Relaxed surfaces of AlNb4Ti (P4/mmm)

Miller indices refer to the conventional cell with roughly a = 3.2 Å, c = 9.6 Å. A slab's termination, or an adsorbate's site, needn't be the most stable one. Unless it was free, the lattice is the bulk crystal's, which may come from another functional.

A (001) slab (2 Al, 8 Nb and 2 Ti atoms), relaxed in LDA with the first 6 atoms held:
12
Lattice="3.3352 0 0 0 3.3352 0 0 0 31.2439" pbc="T T F"
Ti 1.668 1.668 11.875
Nb 0 0 13.439
Nb 1.668 1.668 14.885
Al 0 0 16.359
Nb 1.668 1.668 17.834
Nb 0 0 19.279
Al 0 0 7.466
Nb 1.668 1.668 8.86
Nb 0 0 10.333
Ti 1.668 1.668 20.836
Nb 0 0 22.423
Nb 1.668 1.668 23.698

A (001) slab (2 Al, 8 Nb and 2 Ti atoms), relaxed in LDA with the first 6 atoms held:
12
Lattice="3.3352 0 0 0 3.3352 0 0 0 31.1537" pbc="T T F"
Nb 1.668 1.668 11.784
Nb 0 0 13.23
Ti 1.668 1.668 14.794
Nb 0 0 16.359
Nb 1.668 1.668 17.804
Al 0 0 19.279
Nb 0 0 7.5
Nb 1.668 1.668 8.822
Al 0 0 10.298
Nb 1.668 1.668 20.757
Nb 0 0 22.248
Ti 1.668 1.668 23.627
